Orthorhombic LaTiNi from first principles

This crystal was modelled from ScTiNi (Pnma; itself a constructed crystal) by replacing Sc by La.

The geometry is from r2SCAN (our DFT code, 500 eV cutoff) under symmetry constraints. Single-point runs followed with optB88-vdW (VASP). Values from the hybrid HSE12s (our DFT code) and PBEsol (our DFT code) follow a separate relaxation.

Computing times, on virtual CPUs of a shared AMD EPYC server
Method | k-points | One run
r2SCAN (our DFT code) | 5×7×4 | 85 s on 1 CPU
PBEsol (our DFT code) | 5×7×4 | 58 s on 1 CPU
optB88-vdW (VASP) | 5×7×4 | not given
r2SCAN+rVV10 (our DFT code) | 5×7×4 | 56 s on 1 CPU
HSE12s (our DFT code) | 5×7×4 | 61 s on 8 CPUs
One run is the wall time to compute the 12-atom cell from scratch, at fixed geometry with those k-points, plus any analysis of its bands, orbitals and charges, which differs between methods.

The properties listed below are for a state with no moment on Ni. HSE12s tends to make a metal's bands too wide and its moments too large, so a GGA is often nearer to measurement. HSE12s is a refit of the screened hybrid HSE06, with more exact exchange of half the range. The density of states is a broadened average over interpolated bands, and can be 20% or more from the value at the Fermi level itself.

{"space_group": "Pnma (No. 62)", "abc_angstrom": [7.485, 4.561, 7.227], "angles": [90, 90, 90], "sites": [["La", "4c", 0.0531, 0.25, 0.8446], ["Ti", "4c", 0.1231, 0.25, 0.4184], ["Ni", "4c", 0.3102, 0.25, 0.1015]]}

Formation energy (eV/atom): r2SCAN gives −0.133, PBEsol gives −0.143
Volume per atom (Å³): r2SCAN gives 20.56, HSE12s gives 20.74, PBEsol gives 19.69
Bulk modulus (GPa): r2SCAN gives 73, PBEsol gives 78
Density of states within 0.4 eV of E_F (states/eV per atom): r2SCAN gives 0.97, HSE12s gives 0.74, PBEsol gives 1.12, optB88-vdW gives 1.15
Shear modulus (GPa): r2SCAN gives 18, PBEsol gives 15
Debye temperature from elasticity (K): r2SCAN gives 205, PBEsol gives 181
Highest phonon at Γ (cm⁻¹): PBEsol gives 243

It has no band gap in r2SCAN. It has none in HSE12s either. The machine-learned potential SevenNet-l3i5 has no result, as it relaxes the crystal to another structure.

At 0 K, PBEsol finds no imaginary vibration at the zone centre.